Relaxed structures: Sc3GaO

In Sc3GaO, every Ga atom was replaced by Al or In. Each began in the structure of Sc3GaO, and the atoms and the lattice relaxed within its symmetry.

Sc3GaO (Pm-3m), relaxed in WC (Quantum ESPRESSO):
{"group": "Pm-3m", "cell": {"a": 4.304}, "sites": [["Ga", "1a", 0, 0, 0], ["O", "1b", 0.5, 0.5, 0.5], ["Sc", "3c", 0, 0.5, 0.5]]}

Sc3GaO (Pm-3m), relaxed in r2SCAN-L (VASP):
{"group": "Pm-3m", "cell": {"a": 4.338}, "sites": [["Ga", "1a", 0, 0, 0], ["O", "1b", 0.5, 0.5, 0.5], ["Sc", "3c", 0, 0.5, 0.5]]}

Sc3GaO (Pm-3m), relaxed in r2SCAN+rVV10 (our DFT code):
{"group": "Pm-3m", "cell": {"a": 4.325}, "sites": [["Ga", "1a", 0, 0, 0], ["O", "1b", 0.5, 0.5, 0.5], ["Sc", "3c", 0, 0.5, 0.5]]}

Sc3AlO (Pm-3m), relaxed in WC (Quantum ESPRESSO):
{"group": "Pm-3m", "cell": {"a": 4.339}, "sites": [["Al", "1a", 0, 0, 0], ["O", "1b", 0.5, 0.5, 0.5], ["Sc", "3c", 0, 0.5, 0.5]]}

Sc3AlO (Pm-3m), relaxed in r2SCAN+rVV10 (our DFT code):
{"group": "Pm-3m", "cell": {"a": 4.361}, "sites": [["Al", "1a", 0, 0, 0], ["O", "1b", 0.5, 0.5, 0.5], ["Sc", "3c", 0, 0.5, 0.5]]}

Sc3InO (Pm-3m), relaxed in WC (Quantum ESPRESSO):
{"group": "Pm-3m", "cell": {"a": 4.396}, "sites": [["In", "1a", 0, 0, 0], ["O", "1b", 0.5, 0.5, 0.5], ["Sc", "3c", 0, 0.5, 0.5]]}

Sc3InO (Pm-3m), relaxed in r2SCAN-L (VASP):
{"group": "Pm-3m", "cell": {"a": 4.437}, "sites": [["In", "1a", 0, 0, 0], ["O", "1b", 0.5, 0.5, 0.5], ["Sc", "3c", 0, 0.5, 0.5]]}

Sc3InO (Pm-3m), relaxed in r2SCAN+rVV10 (our DFT code):
{"group": "Pm-3m", "cell": {"a": 4.42}, "sites": [["In", "1a", 0, 0, 0], ["O", "1b", 0.5, 0.5, 0.5], ["Sc", "3c", 0, 0.5, 0.5]]}

Sc3AlO (Pm-3m), held on the lattice of Sc3GaO, relaxed in r2SCAN (our DFT code):
{"group": "Pm-3m", "cell": {"a": 4.337}, "sites": [["Al", "1a", 0, 0, 0], ["O", "1b", 0.5, 0.5, 0.5], ["Sc", "3c", 0, 0.5, 0.5]]}

Sc3AlO (Pm-3m), held on the lattice of Sc3GaO, relaxed in PBEsol (our DFT code):
{"group": "Pm-3m", "cell": {"a": 4.301}, "sites": [["Al", "1a", 0, 0, 0], ["O", "1b", 0.5, 0.5, 0.5], ["Sc", "3c", 0, 0.5, 0.5]]}

Sc3AlO (Pm-3m), held on the lattice of Sc3GaO, relaxed in WC (Quantum ESPRESSO):
{"group": "Pm-3m", "cell": {"a": 4.304}, "sites": [["Al", "1a", 0, 0, 0], ["O", "1b", 0.5, 0.5, 0.5], ["Sc", "3c", 0, 0.5, 0.5]]}

Sc3AlO (Pm-3m), held on the lattice of Sc3GaO, relaxed in r2SCAN-L (VASP):
{"group": "Pm-3m", "cell": {"a": 4.338}, "sites": [["Al", "1a", 0, 0, 0], ["O", "1b", 0.5, 0.5, 0.5], ["Sc", "3c", 0, 0.5, 0.5]]}

Sc3AlO (Pm-3m), held on the lattice of Sc3GaO, relaxed in r2SCAN+rVV10 (our DFT code):
{"group": "Pm-3m", "cell": {"a": 4.325}, "sites": [["Al", "1a", 0, 0, 0], ["O", "1b", 0.5, 0.5, 0.5], ["Sc", "3c", 0, 0.5, 0.5]]}
